Relaxed surfaces of Ag2BiTe2Zn2AlO12 (I41/acd)

Miller indices refer to the conventional cell with roughly a = 12.5 Å, c = 12.8 Å. A slab's termination, or an adsorbate's site, needn't be the most stable one. Unless it was free, the lattice is the bulk crystal's, which may come from another functional.

A (101) slab (16 Ag, 8 Al, 8 Bi, 96 O, 16 Te and 16 Zn atoms), relaxed in r2SCAN with the first 84 atoms held:
160
Lattice="10.9643 0 0 3.7277 10.3112 0 0 0 32.4215" pbc="T T F"
O 5.805 8.38 11.641
O 7.929 2.248 11.717
O 10.324 6.881 11.731
O 4.726 2.482 11.861
Ag 6.263 4.395 12.24
Bi 6.25 0.539 12.258
Al 2.632 5.694 12.258
Zn 13.633 9.568 12.271
O 4.273 6.316 12.363
O 11.718 9.059 12.396
O 2.341 1.278 12.498
O 10.208 3.775 12.615
O 2.447 4.016 12.748
O 10.159 1.111 12.784
O 6.884 6.508 13.209
Te 3.509 2.463 13.38
Te 8.991 2.463 13.38
O 12.454 6.442 13.367
Te 5.373 7.618 13.38
Te 10.855 7.618 13.38
O 9.256 8.795 13.394
O 3.862 8.729 13.551
O 4.571 0.909 14.013
O 7.823 3.814 13.976
O 7.774 1.15 14.145
O 4.677 3.647 14.262
O 9.992 6.177 14.365
O 6.472 8.921 14.397
Ag 0.755 0.53 14.52
Bi 11.732 4.386 14.502
Zn 8.076 5.668 14.489
Al 8.114 9.542 14.502
O 2.292 2.443 14.9
O 10.053 2.677 15.043
O 11.385 8.355 15.029
O 4.941 6.856 15.119
Ag 6.237 2.422 15.624
Zn 4.423 5.007 15.624
Ag 13.583 7.578 15.624
Zn 11.77 10.162 15.624
O 2.508 5.149 16.128
O 8.428 9.232 16.204
O 13.599 9.909 16.218
O 7.559 6.14 16.348
Al 9.868 3.078 16.745
Ag 9.881 6.935 16.727
Bi 6.25 8.234 16.745
Zn 2.56 1.796 16.758
O 11.011 4.411 16.85
O 1.429 0.168 16.882
O 5.616 4.307 16.985
O 6.912 0.545 17.102
O 8.227 3.475 17.234
O 4.39 1.404 17.271
O 12.079 6.8 17.696
O 10.182 1.75 17.853
Te 7.127 5.002 17.867
Te 12.609 5.002 17.867
O 4.072 8.254 17.88
Te 8.991 10.158 17.867
Te 14.473 10.158 17.867
O 2.176 3.204 18.038
O 6.027 6.529 18.499
O 9.865 8.6 18.463
O 7.343 9.459 18.632
O 8.638 5.697 18.749
O 3.244 5.593 18.884
O 12.825 9.836 18.852
Bi 8.004 1.77 18.989
Ag 4.373 3.069 19.007
Al 4.386 6.926 18.989
Zn 11.695 8.208 18.976
O 6.695 3.864 19.386
O 0.655 0.095 19.516
O 5.826 0.772 19.53
O 11.746 4.855 19.606
Ag 11.635 2.426 20.11
Zn 9.831 4.997 20.11
Ag 8.017 7.581 20.11
Zn 6.213 10.153 20.11
O 9.314 3.147 20.615
O 2.869 1.648 20.705
O 4.201 7.327 20.69
O 11.963 7.561 20.834
O 12.266 3.986 7.355
O 11.352 1.234 7.488
Ag 2.606 1.887 7.739
O 8.976 5.453 7.696
Bi 10.279 3.22 7.766
O 7.583 9.787 7.816
O 4.454 8.788 7.886
Zn 9.951 6.958 8.133
O 12.821 9.845 8.101
O 3.435 5.596 8.262
O 11.795 6.549 8.348
Al 6.134 8.999 8.424
O 10.003 8.83 8.508
O 4.885 1.809 8.586
Te 7.328 5.029 8.719
Te 14.495 10.248 8.759
O 7.901 3.17 8.878
Te 12.752 4.991 8.92
Te 5.288 0.026 8.952
O 6.52 7.374 8.952
O 1.735 0.063 9.492
O 9.94 1.589 9.64
O 10.991 4.275 9.614
O 2.552 3.406 9.704
Ag 12.214 8.311 9.661
Bi 4.537 6.766 9.79
O 6.898 0.64 9.942
Al 8.208 1.861 9.984
Zn 4.434 3.224 9.993
O 5.556 4.794 10.079
O 8.199 5.428 10.337
O 14.143 9.273 10.401
O 13.085 5.943 10.611
O 8.241 9.981 10.625
Ag 11.744 2.402 11.122
Zn 9.952 5.059 11.126
Ag 8.037 7.562 11.178
Zn 6.26 10.193 11.249
Al 6.135 0.462 21.221
Zn 6.242 4.339 21.204
Bi 2.675 5.616 21.208
Ag 13.514 9.456 21.186
O 7.798 1.037 21.323
O 4.262 3.853 21.362
O 9.602 6.295 21.484
O 6.473 6.184 21.618
O 6.497 8.906 21.551
O 9.709 9.115 21.804
O 10.386 1.303 22.162
O 4.994 1.193 22.309
Te 3.452 2.355 22.377
Te 8.838 2.394 22.39
O 1.827 3.552 22.429
Te 5.431 7.548 22.366
Te 10.726 7.5 22.361
O 7.306 3.451 22.499
Zn 0.887 0.412 22.917
Al 11.394 4.309 23.034
O 4.162 8.874 22.958
O 11.793 5.983 23.08
O 4.128 6.208 23.102
O 11.95 8.633 23.321
O 2.556 1.035 23.417
O 9.857 3.735 23.364
Bi 8.187 9.383 23.692
O 9.486 7.509 23.83
O 8.424 1.554 24.043
O 4.074 3.145 23.975
O 6.427 7.598 23.96
Zn 5.039 4.844 24.054
Ag 7.938 5.722 24.059
Zn 11.319 10.185 24.146
Ag 13.649 7.562 24.276
Ag 6.191 2.347 24.824
O 5.899 0.154 24.876
O 6.514 4.409 25.031

A (101) slab (16 Ag, 8 Al, 8 Bi, 96 O, 16 Te and 16 Zn atoms), relaxed in r2SCAN with the first 84 atoms held:
160
Lattice="10.9643 0 0 3.7277 10.3112 0 0 0 32.4215" pbc="T T F"
O 5.805 8.38 11.641
O 7.929 2.248 11.717
O 10.324 6.881 11.731
O 4.726 2.482 11.861
Ag 6.263 4.395 12.24
Bi 6.25 0.539 12.258
Al 2.632 5.694 12.258
Zn 13.633 9.568 12.271
O 4.273 6.316 12.363
O 11.718 9.059 12.396
O 2.341 1.278 12.498
O 10.208 3.775 12.615
O 2.447 4.016 12.748
O 10.159 1.111 12.784
O 6.884 6.508 13.209
Te 3.509 2.463 13.38
Te 8.991 2.463 13.38
O 12.454 6.442 13.367
Te 5.373 7.618 13.38
Te 10.855 7.618 13.38
O 9.256 8.795 13.394
O 3.862 8.729 13.551
O 4.571 0.909 14.013
O 7.823 3.814 13.976
O 7.774 1.15 14.145
O 4.677 3.647 14.262
O 9.992 6.177 14.365
O 6.472 8.921 14.397
Ag 0.755 0.53 14.52
Bi 11.732 4.386 14.502
Zn 8.076 5.668 14.489
Al 8.114 9.542 14.502
O 2.292 2.443 14.9
O 10.053 2.677 15.043
O 11.385 8.355 15.029
O 4.941 6.856 15.119
Ag 6.237 2.422 15.624
Zn 4.423 5.007 15.624
Ag 13.583 7.578 15.624
Zn 11.77 10.162 15.624
O 2.508 5.149 16.128
O 8.428 9.232 16.204
O 13.599 9.909 16.218
O 7.559 6.14 16.348
Al 9.868 3.078 16.745
Ag 9.881 6.935 16.727
Bi 6.25 8.234 16.745
Zn 2.56 1.796 16.758
O 11.011 4.411 16.85
O 1.429 0.168 16.882
O 5.616 4.307 16.985
O 6.912 0.545 17.102
O 8.227 3.475 17.234
O 4.39 1.404 17.271
O 12.079 6.8 17.696
O 10.182 1.75 17.853
Te 7.127 5.002 17.867
Te 12.609 5.002 17.867
O 4.072 8.254 17.88
Te 8.991 10.158 17.867
Te 14.473 10.158 17.867
O 2.176 3.204 18.038
O 6.027 6.529 18.499
O 9.865 8.6 18.463
O 7.343 9.459 18.632
O 8.638 5.697 18.749
O 3.244 5.593 18.884
O 12.825 9.836 18.852
Bi 8.004 1.77 18.989
Ag 4.373 3.069 19.007
Al 4.386 6.926 18.989
Zn 11.695 8.208 18.976
O 6.695 3.864 19.386
O 0.655 0.095 19.516
O 5.826 0.772 19.53
O 11.746 4.855 19.606
Ag 11.635 2.426 20.11
Zn 9.831 4.997 20.11
Ag 8.017 7.581 20.11
Zn 6.213 10.153 20.11
O 9.314 3.147 20.615
O 2.869 1.648 20.705
O 4.201 7.327 20.69
O 11.963 7.561 20.834
O 12.255 3.998 7.352
O 11.353 1.24 7.5
Ag 2.61 1.893 7.737
O 8.967 5.457 7.697
Bi 10.279 3.219 7.765
O 7.578 9.783 7.816
O 4.444 8.79 7.885
Zn 9.967 6.946 8.13
O 12.809 9.871 8.103
O 3.437 5.587 8.262
O 11.807 6.563 8.36
Al 6.125 8.998 8.423
O 9.994 8.825 8.515
O 4.875 1.808 8.588
Te 7.323 5.035 8.724
Te 14.487 10.248 8.763
O 7.898 3.176 8.882
Te 12.747 5 8.918
Te 5.281 0.026 8.951
O 6.511 7.374 8.953
O 1.73 0.058 9.494
O 10.985 4.281 9.614
O 9.941 1.591 9.653
O 2.541 3.402 9.697
Ag 12.141 8.375 9.697
Bi 4.523 6.771 9.789
O 6.89 0.646 9.942
Al 8.207 1.864 9.983
Zn 4.423 3.229 9.993
O 5.55 4.796 10.086
O 8.195 5.434 10.343
O 14.138 9.264 10.4
O 13.093 5.935 10.612
O 8.238 9.98 10.627
Ag 11.752 2.408 11.118
Zn 9.948 5.059 11.124
Ag 8.035 7.566 11.183
Zn 6.258 10.194 11.247
Al 6.131 0.464 21.223
Zn 6.239 4.334 21.208
Bi 2.681 5.615 21.213
Ag 13.511 9.453 21.189
O 7.792 1.048 21.319
O 4.262 3.854 21.354
O 9.604 6.292 21.488
O 6.501 8.903 21.546
O 6.473 6.182 21.611
O 9.708 9.115 21.8
O 10.384 1.298 22.154
O 4.998 1.203 22.311
Te 3.452 2.357 22.377
Te 8.841 2.392 22.391
O 1.824 3.553 22.418
Te 5.435 7.548 22.366
Te 10.727 7.503 22.361
O 7.317 3.467 22.508
Zn 0.886 0.414 22.916
Al 11.398 4.314 23.036
O 4.166 8.874 22.956
O 11.797 5.987 23.083
O 4.133 6.207 23.103
O 11.952 8.64 23.316
O 2.555 1.036 23.415
O 9.865 3.729 23.365
Bi 8.186 9.37 23.698
O 9.492 7.512 23.83
O 8.426 1.547 24.038
O 4.064 3.157 23.969
Ag 7.942 5.672 24.008
O 6.435 7.596 23.955
Zn 5.036 4.847 24.073
Zn 11.311 10.183 24.155
Ag 13.651 7.567 24.272
Ag 6.189 2.341 24.837
O 5.894 0.148 24.888
O 6.5 4.406 25.066

A (110) slab (16 Ag, 8 Al, 8 Bi, 96 O, 16 Te and 16 Zn atoms), relaxed in r2SCAN:
160
Lattice="10.9643 0 0 -3.5088 10.3877 0 0 0 32.2751" pbc="T T F"
Te 0.043 0.167 7.193
Te 3.755 5.505 7.39
O 6.695 8.921 7.422
O 2.448 4.194 7.575
O -1.705 10.142 7.648
O -1.194 6.766 7.753
O 7.364 1.764 7.96
Ag 7.287 6.881 7.997
O 2.776 6.901 8.142
O 4.639 2.003 8.434
Ag 6.218 3.321 8.444
O -0.692 3.769 8.384
Zn -1.237 8.476 8.381
O 7.55 4.875 8.7
O 4.804 4.924 8.836
Bi 0.144 5.571 8.798
O 10.498 0.92 8.873
Zn 3.016 2.9 8.924
O 2.387 9.547 9.234
Bi 7.788 0.294 9.35
Al -0.798 2.541 9.561
Al 2.792 7.89 9.626
Ag 4.187 0.322 9.656
O 2.392 1.407 10.129
O 4.464 7.838 10.121
O -0.484 8.881 10.174
O 8.586 2.312 10.325
Ag -2.762 9.583 10.435
Zn 7.967 5.548 10.459
O 7.104 7.302 10.625
O 1.632 7.16 10.719
O 5.951 3.096 10.826
O 2.851 3.885 10.767
Zn 4.692 4.532 10.822
O -0.945 6.251 10.765
O 0.288 2.947 10.879
O 6.89 0.722 11.466
O 6.114 9.627 11.505
Te 0.045 7.702 11.649
Te 1.924 2.467 11.71
Te 5.592 7.797 11.662
Te 7.417 2.552 11.851
O 5.182 5.904 12.04
O 7.918 4.428 12.082
O 0.913 9.27 12.409
O 1.107 0.88 12.475
O 3.552 1.884 12.687
Ag -0.736 4.456 12.677
Ag 2.776 5.797 12.673
O -1.534 8.326 12.664
Zn 2.832 9.684 12.72
Zn 10.117 0.585 12.817
O 4.099 8.214 12.766
O 8.864 2.064 12.963
O 0.498 6.605 13.118
O 1.516 3.595 13.169
O 6.696 7.529 13.339
O 6.302 2.737 13.454
Al 4.632 2.52 13.936
Al 8.332 7.75 13.917
Bi -0.702 10.287 13.854
Bi 6.482 5.199 13.961
O 4.305 4.146 14.514
O 8.634 6.141 14.553
O 3.127 10.137 14.619
O 9.836 0.09 14.685
Zn 0.966 3.206 15.003
O 2.84 6.384 15.021
Zn 1.021 7.035 14.966
Ag 4.768 8.425 14.997
O 4.429 1.248 15.134
Ag 8.207 1.82 15.111
O -0.835 3.906 15.055
O -2.405 8.996 15.138
O 1.236 1.274 15.436
O 0.785 8.957 15.41
O 7.6 4.091 15.919
O 5.359 6.202 15.905
Te 3.734 5.138 16.122
Te 2.005 10.306 16.122
Te 9.216 5.138 16.153
Te -3.478 10.306 16.154
O 2.118 4.091 16.357
O -0.124 6.202 16.37
O 6.718 1.274 16.839
O 6.268 8.957 16.865
O 9.911 1.248 17.142
O 3.077 8.996 17.137
Ag 2.725 1.82 17.165
O 4.647 3.906 17.22
Zn 6.448 3.206 17.273
O 8.322 6.384 17.254
Zn 6.503 7.035 17.31
Ag -0.714 8.425 17.278
O 4.353 0.09 17.591
O 3.152 6.141 17.722
O -2.355 10.137 17.656
O -1.177 4.146 17.761
Al -0.851 2.52 18.339
Bi 1 5.199 18.314
Al 2.849 7.75 18.358
Bi 4.781 10.287 18.421
O 0.82 2.737 18.821
O 1.214 7.529 18.936
O 6.999 3.595 19.106
O 5.98 6.605 19.157
O 3.382 2.064 19.312
Zn 4.635 0.585 19.458
O -1.383 8.214 19.509
O 9.034 1.884 19.588
Ag 4.747 4.456 19.598
Ag 8.258 5.797 19.602
O 3.948 8.326 19.612
Zn -2.651 9.684 19.555
O 6.589 0.88 19.8
O 6.395 9.27 19.866
O 2.436 4.428 20.193
O -0.301 5.904 20.236
Te 1.935 2.552 20.424
Te 7.406 2.467 20.565
Te 5.527 7.702 20.626
Te 0.11 7.797 20.613
O 1.408 0.722 20.809
O 0.632 9.627 20.77
O 5.77 2.947 21.396
O 0.469 3.096 21.449
O 8.333 3.885 21.508
Zn -0.791 4.532 21.453
O 4.537 6.251 21.51
O 7.115 7.16 21.556
O 1.622 7.302 21.65
Zn 2.485 5.548 21.817
Ag 2.721 9.583 21.84
O 3.104 2.312 21.95
O 7.874 1.407 22.146
O 4.998 8.881 22.101
O -1.018 7.838 22.154
Ag 9.67 0.322 22.619
Al 8.274 7.89 22.65
Al 4.684 2.541 22.714
Bi 2.306 0.294 22.925
O -3.096 9.547 23.041
O 5.016 0.92 23.402
Zn 8.498 2.9 23.351
O -0.678 4.924 23.439
Bi 5.626 5.571 23.477
O 2.067 4.875 23.575
O 10.121 2.003 23.841
Ag 0.736 3.321 23.831
O 4.79 3.769 23.891
Zn 4.245 8.476 23.894
O 8.258 6.901 24.133
O 1.882 1.764 24.315
Ag 1.804 6.881 24.278
O 4.288 6.766 24.523
O 3.777 10.142 24.627
O 7.93 4.194 24.7
Te -1.728 5.505 24.885
O 1.212 8.921 24.853
Te 5.525 0.167 25.082

A (101) slab (16 Ag, 8 Al, 8 Bi, 96 O, 16 Te and 16 Zn atoms), relaxed in r2SCAN with the first 84 atoms held:
160
Lattice="10.9643 0 0 3.7277 10.3112 0 0 0 32.4073" pbc="T T F"
Ag 6.347 2.499 11.717
Zn 4.533 5.084 11.717
Ag 13.693 7.655 11.717
Zn 11.879 10.239 11.717
O 6.236 0.07 12.221
O 12.156 4.153 12.297
O 6.363 4.83 12.311
O 11.287 1.061 12.441
Ag 2.644 1.856 12.82
Bi 9.978 3.155 12.839
Al 6.359 8.311 12.839
Zn 10.015 7.029 12.851
O 7.502 9.643 12.943
O 8.885 5.401 12.976
O 13.072 9.539 13.078
O 3.403 5.777 13.195
O 4.718 8.707 13.328
O 11.845 6.636 13.364
O 4.842 1.722 13.79
O 6.674 6.982 13.947
O 7.8 3.175 13.974
Te 7.237 5.079 13.96
Te 12.719 5.079 13.96
Te 9.1 10.234 13.96
Te 14.583 10.234 13.96
O 9.631 8.436 14.131
O 9.755 1.45 14.593
O 2.628 3.521 14.556
O 11.07 4.38 14.725
O 1.401 0.619 14.843
O 5.588 4.757 14.945
O 6.971 0.514 14.978
Al 8.114 1.847 15.082
Zn 4.458 3.129 15.069
Bi 4.496 7.003 15.082
Ag 11.829 8.302 15.1
O 14.151 9.096 15.48
O 8.11 5.327 15.609
O 2.317 6.005 15.624
O 8.237 10.087 15.699
Ag 11.745 2.503 16.204
Zn 9.94 5.074 16.204
Ag 8.127 7.658 16.204
Zn 6.322 10.229 16.204
O 5.805 8.38 16.708
O 7.929 2.248 16.784
O 10.324 6.881 16.798
O 4.726 2.482 16.928
Bi 6.25 0.539 17.325
Ag 6.263 4.395 17.307
Al 2.632 5.694 17.325
Zn 13.633 9.568 17.338
O 4.273 6.316 17.43
O 11.718 9.059 17.462
O 2.341 1.278 17.565
O 10.208 3.775 17.682
O 2.447 4.016 17.815
O 10.159 1.111 17.851
O 6.884 6.508 18.276
Te 3.509 2.463 18.447
Te 8.991 2.463 18.447
O 12.454 6.442 18.434
Te 5.373 7.618 18.447
Te 10.855 7.618 18.447
O 9.256 8.795 18.461
O 3.862 8.729 18.618
O 7.823 3.814 19.043
O 4.571 0.909 19.08
O 7.774 1.15 19.212
O 4.677 3.647 19.329
O 9.992 6.177 19.432
O 6.472 8.921 19.464
Ag 0.755 0.53 19.587
Bi 11.732 4.386 19.569
Zn 8.076 5.668 19.556
Al 8.114 9.542 19.569
O 2.292 2.443 19.966
O 10.053 2.677 20.11
O 11.385 8.355 20.096
O 4.941 6.856 20.186
Ag 6.237 2.422 20.69
Zn 4.423 5.007 20.69
Ag 13.583 7.578 20.69
Zn 11.77 10.162 20.69
Ag 11.674 2.775 7.421
O 2.786 1.968 7.662
O 9.669 3.399 7.841
O 4.335 7.584 7.913
O 12.351 7.765 8.02
Zn 2.469 0.247 8.237
O 4.457 3.996 8.308
Bi 2.814 6.102 8.328
O 8.092 1.2 8.404
Ag 13.654 9.63 8.365
O 9.881 6.535 8.619
Al 6.532 0.672 8.681
O 6.731 8.883 8.667
Zn 6.204 4.447 8.808
O 9.935 9.311 8.85
O 6.603 6.275 8.968
O 5.074 1.429 9.094
O 10.647 1.295 9.254
Te 3.56 2.671 9.334
Te 9.159 2.52 9.378
Te 11.015 7.691 9.416
O 2.035 3.829 9.472
Te 5.463 7.665 9.462
O 7.578 3.551 9.681
O 2.679 1.147 10.182
O 12.131 6.204 10.167
O 4.164 6.335 10.206
O 4.409 9.046 10.192
Ag 8.472 5.731 10.371
O 12.105 8.901 10.373
O 10.255 3.761 10.551
Al 11.846 4.518 10.585
Bi 8.317 9.4 10.632
Zn 0.786 0.601 10.653
O 4.217 3.271 10.996
O 9.735 7.753 11.038
O 6.591 7.862 11.149
O 8.714 1.741 11.153
O 8.533 9.215 21.232
O 2.536 5.275 21.386
O 13.544 9.786 21.419
O 7.709 5.993 21.541
Ag 9.831 7.009 21.692
O 1.421 0.071 21.831
Zn 2.584 1.67 21.804
Al 9.898 2.968 21.841
O 11.134 4.221 21.896
Bi 6.229 8.444 21.909
O 4.468 1.385 22.106
O 5.579 4.339 22.059
O 7.035 0.599 22.228
O 8.296 3.431 22.411
O 10.15 1.656 22.926
O 4.051 8.103 22.89
Te 8.997 10.209 22.919
Te 7.107 4.901 23.004
O 2.473 3.07 23.092
Te 12.67 4.758 23.079
Te 14.46 10.138 23.065
O 11.676 6.477 23.162
Zn 11.815 8.318 23.474
O 9.906 8.623 23.49
Al 4.314 6.6 23.643
O 7.359 9.523 23.601
O 6.008 6.386 23.729
O 12.814 9.744 24.033
Bi 7.775 1.661 24.088
O 3.138 5.505 24.134
Ag 4.459 3 24.164
Zn 10.192 5.394 24.228
O 8.421 5.669 24.21
O 6.658 3.643 24.371
O 5.789 0.858 24.494
O 4.52 10.269 24.521
O 11.626 4.335 24.595
Ag 7.926 7.764 24.853

A (100) slab (16 Ag, 8 Al, 8 Bi, 96 O, 16 Te and 16 Zn atoms), relaxed in r2SCAN with the first 64 atoms held:
160
Lattice="12.5972 0 0 0 12.7863 0 0 0 26.3681" pbc="T T F"
Te 0 0 11.063
Te 6.299 0 11.063
Al 3.149 1.598 11.063
Bi 9.448 1.598 11.063
Bi 3.149 4.795 11.063
Al 9.448 4.795 11.063
Te 0 6.393 11.063
Te 6.299 6.393 11.063
Al 3.149 7.991 11.063
Bi 9.448 7.991 11.063
Bi 3.149 11.188 11.063
Al 9.448 11.188 11.063
O 6.982 1.784 11.438
O 5.615 4.609 11.438
O 11.914 8.177 11.438
O 0.683 11.002 11.438
O 4.417 0.46 11.497
O 8.18 5.933 11.497
O 1.882 6.853 11.497
O 10.716 12.326 11.497
O 2.715 2.736 12.33
O 9.882 3.657 12.33
O 3.584 9.129 12.33
O 9.013 10.05 12.33
Ag 0 3.197 12.612
Ag 6.299 9.59 12.612
Zn 6.299 3.197 12.655
Zn 0 9.59 12.655
O 0.299 0.546 12.84
O 12.298 5.847 12.84
O 6 6.939 12.84
O 6.597 12.24 12.84
O 9.073 1.413 13.529
O 3.525 4.981 13.529
O 9.823 7.806 13.529
O 2.774 11.374 13.529
O 4.926 2.65 13.913
O 7.671 3.743 13.913
O 1.372 9.043 13.913
O 11.225 10.136 13.913
Zn 1.557 0 14.212
Ag 4.698 0 14.212
Zn 7.856 0 14.212
Ag 10.997 0 14.212
Te 3.149 3.197 14.212
Te 9.448 3.197 14.212
Ag 1.6 6.393 14.212
Zn 4.741 6.393 14.212
Ag 7.899 6.393 14.212
Zn 11.04 6.393 14.212
Te 3.149 9.59 14.212
Te 9.448 9.59 14.212
O 11.225 2.65 14.511
O 1.372 3.743 14.511
O 7.671 9.043 14.511
O 4.926 10.136 14.511
O 2.774 1.413 14.895
O 9.823 4.981 14.895
O 3.525 7.806 14.895
O 9.073 11.374 14.895
O 6.597 0.546 15.584
O 6 5.847 15.584
O 12.298 6.939 15.584
O 0.299 12.24 15.584
O 10.478 9.061 6.805
O 8.022 2.762 7.145
O 4.608 3.826 7.247
O 2.685 7.637 7.241
O 3.447 1.302 7.355
O 9.632 11.621 7.445
O 9.253 5.235 7.474
Ag 11.047 6.918 7.689
O 1.344 10.15 7.692
Ag 1.606 12.454 7.732
Ag 7.817 0.325 7.753
Ag 4.703 6.35 7.766
Te 3.15 9.451 7.803
O 11.336 3.691 7.939
O 1.298 2.664 7.976
Te 3.111 3.063 7.985
Te 9.512 3.414 7.98
Te 9.288 9.812 7.952
O 7.482 10.153 7.992
Zn 1.721 6.45 8.239
Zn 4.533 0.084 8.305
Zn 8.019 6.404 8.279
O 4.921 8.66 8.289
Zn 10.848 12.772 8.287
O 9.848 1.566 8.66
O 2.667 4.853 8.715
O 8.989 7.979 8.711
O 3.606 11.346 8.805
Ag 6.294 3.243 9.011
O 6.073 0.63 9.236
O 6.54 5.79 9.237
O 0.199 6.927 9.229
O 12.341 12.242 9.245
Zn 0.013 3.191 9.345
Ag 0.045 9.518 9.317
Zn 6.186 9.539 9.359
O 9.951 10.121 9.75
O 3.664 2.679 9.783
O 8.947 3.714 9.787
O 2.699 9.076 9.769
O 1.874 0.486 10.593
O 11.937 1.785 10.617
O 0.619 4.607 10.627
O 10.696 5.942 10.605
O 4.395 6.804 10.648
O 6.969 8.151 10.637
O 5.692 11.016 10.626
O 8.203 12.341 10.594
Zn 12.576 3.254 15.754
Zn 6.274 9.534 15.752
Ag 6.26 3.127 15.852
Ag 12.565 9.662 15.852
O 9.007 2.734 16.044
O 3.641 3.7 16.037
O 9.941 9.086 16.036
O 2.71 10.045 16.05
O 0.917 1.868 16.723
O 7.216 10.917 16.722
O 11.752 4.571 16.898
O 1.808 5.892 16.855
O 8.108 6.892 16.855
O 5.455 8.215 16.9
O 10.886 0.725 16.953
O 4.587 12.06 16.956
Bi 3.106 1.749 17.316
Bi 9.426 4.783 17.279
Bi 3.129 8.005 17.276
Bi 9.404 11.036 17.318
Te 0.106 0.211 17.39
Al 9.446 1.605 17.396
Al 3.071 4.774 17.388
Te 12.531 6.345 17.396
Te 6.232 6.44 17.396
Al 9.369 8.011 17.387
Al 3.147 11.179 17.398
Te 6.404 12.573 17.39
O 8.3 0.303 17.692
O 2.001 12.482 17.692
O 6.963 4.68 17.829
O 4.356 5.927 17.781
O 10.653 6.856 17.78
O 0.661 8.104 17.83
O 5.841 1.524 18.059
O 12.139 11.259 18.058
Zn 7.136 2.834 18.475
O 2.608 3.493 18.463
O 8.908 9.291 18.463
Zn 0.838 9.95 18.477
O 9.056 2.844 18.582
O 2.757 9.942 18.586
O 0.032 1.13 19.025
Ag 0.289 3.342 18.955
Ag 6.587 9.442 18.954
O 6.334 11.654 19.025
O 0.223 5.571 19.063
O 6.525 7.212 19.062

A (001) slab (16 Ag, 8 Al, 8 Bi, 96 O, 16 Te and 16 Zn atoms), relaxed in r2SCAN with the first 64 atoms held:
160
Lattice="12.5972 0 0 0 12.5972 0 0 0 26.38" pbc="T T F"
O 12.222 0.683 10.798
O 0.375 5.615 10.798
O 6.674 6.982 10.798
O 5.923 11.914 10.798
O 3.448 1.372 11.664
O 9.149 4.926 11.664
O 2.851 7.671 11.664
O 9.747 11.225 11.664
O 7.566 2.715 11.75
O 5.031 3.584 11.75
O 11.329 9.013 11.75
O 1.268 9.882 11.75
Ag 1.549 0 12.211
Zn 4.706 0 12.211
Ag 7.848 0 12.211
Zn 11.005 0 12.211
Te 3.149 3.149 12.211
Te 9.448 3.149 12.211
Zn 1.592 6.299 12.211
Ag 4.749 6.299 12.211
Zn 7.891 6.299 12.211
Ag 11.048 6.299 12.211
Te 3.149 9.448 12.211
Te 9.448 9.448 12.211
O 1.268 2.715 12.671
O 11.329 3.584 12.671
O 5.031 9.013 12.671
O 7.566 9.882 12.671
O 9.747 1.372 12.757
O 2.851 4.926 12.757
O 9.149 7.671 12.757
O 3.448 11.225 12.757
O 5.923 0.683 13.623
O 6.674 5.615 13.623
O 0.375 6.982 13.623
O 12.222 11.914 13.623
Al 0 3.149 13.809
Bi 6.299 3.149 13.809
Bi 0 9.448 13.809
Al 6.299 9.448 13.809
O 3.833 2.774 13.994
O 8.764 3.525 13.994
O 2.466 9.073 13.994
O 10.131 9.823 13.994
O 1.777 0.299 14.861
O 12.163 1.882 14.947
O 0.434 4.417 14.947
O 10.82 6 14.861
O 4.522 6.597 14.861
O 6.733 8.18 14.947
O 5.864 10.716 14.947
O 8.075 12.298 14.861
Te 0 0 15.407
Te 6.299 0 15.407
Zn 3.149 1.557 15.407
Ag 9.448 1.6 15.407
Ag 3.149 4.698 15.407
Zn 9.448 4.741 15.407
Te 0 6.299 15.407
Te 6.299 6.299 15.407
Zn 3.149 7.856 15.407
Ag 9.448 7.899 15.407
Ag 3.149 10.997 15.407
Zn 9.448 11.04 15.407
Bi 6.697 2.856 7.248
Bi 12.199 9.155 7.248
O 6.723 0.605 7.284
O 12.173 6.904 7.284
O 6.056 5.128 7.414
O 0.243 11.427 7.414
O 2.613 3.577 7.564
O 3.686 9.875 7.564
Al 0.989 3.247 7.849
Al 5.31 9.546 7.849
O 8.631 2.93 7.902
O 10.265 9.228 7.902
Ag 3.482 1.761 8.27
Ag 2.817 8.06 8.27
O 10.763 0.28 8.476
O 0.39 1.759 8.453
O 12.427 4.388 8.454
O 8.132 6.578 8.476
O 5.908 8.057 8.453
O 6.469 10.687 8.454
O 1.867 6.224 8.647
O 4.431 12.522 8.647
Ag 9.5 4.704 8.873
Ag 9.395 11.002 8.873
Zn 9.385 1.521 8.967
Zn 3.177 4.797 9.029
Te 6.356 6.127 8.967
Te 0.014 6.287 9.003
Zn 9.511 7.819 8.967
Zn 3.121 11.096 9.029
Te 12.54 12.426 8.967
Te 6.284 12.586 9.003
O 6.039 2.026 9.341
O 0.26 8.325 9.341
O 8.113 0.112 9.574
O 4.584 5.929 9.59
O 10.782 6.411 9.574
O 1.715 12.228 9.59
O 6.996 4.566 9.832
O 11.9 10.865 9.832
O 10.141 2.752 10.444
O 2.495 3.527 10.448
O 8.754 9.051 10.444
O 3.804 9.826 10.448
Bi 12.506 2.927 10.615
Al 6.322 3.209 10.597
Bi 6.39 9.226 10.615
Al 12.573 9.508 10.597
O 4.515 0.264 16.025
O 6.771 1.848 15.973
O 5.83 4.45 15.971
O 8.084 6.036 16.021
O 1.784 6.563 16.025
O 12.125 8.147 15.973
O 0.469 10.749 15.971
O 10.812 12.334 16.021
O 2.568 2.833 16.746
O 10.026 3.464 16.746
O 3.731 9.132 16.746
O 8.869 9.763 16.746
Al 6.299 3.15 17.106
Al 0 9.448 17.106
Bi 0 3.151 17.249
Bi 6.299 9.45 17.249
O 0.413 0.686 17.256
O 12.183 5.611 17.255
O 5.886 6.984 17.256
O 6.713 11.91 17.255
O 4.972 2.526 18.061
O 7.624 3.776 18.061
O 1.327 8.824 18.061
O 11.272 10.075 18.061
Zn 1.798 0.082 18.368
Zn 10.803 6.221 18.369
Zn 4.5 6.38 18.368
Zn 8.093 12.519 18.369
Ag 10.974 0.095 18.511
Te 3.198 3.095 18.509
Te 9.399 3.207 18.51
Ag 1.626 6.206 18.508
Ag 7.922 6.394 18.511
Te 3.101 9.394 18.509
Te 9.497 9.506 18.51
Ag 4.673 12.505 18.508
O 11.168 2.552 18.888
O 1.429 3.751 18.888
O 7.728 8.85 18.888
O 4.869 10.05 18.888
O 8.713 1.542 19.067
O 3.884 4.759 19.067
O 10.183 7.841 19.067
O 2.415 11.057 19.067
O 2.906 1.397 19.282
O 9.691 4.908 19.281
O 3.393 7.695 19.282
O 9.205 11.206 19.281
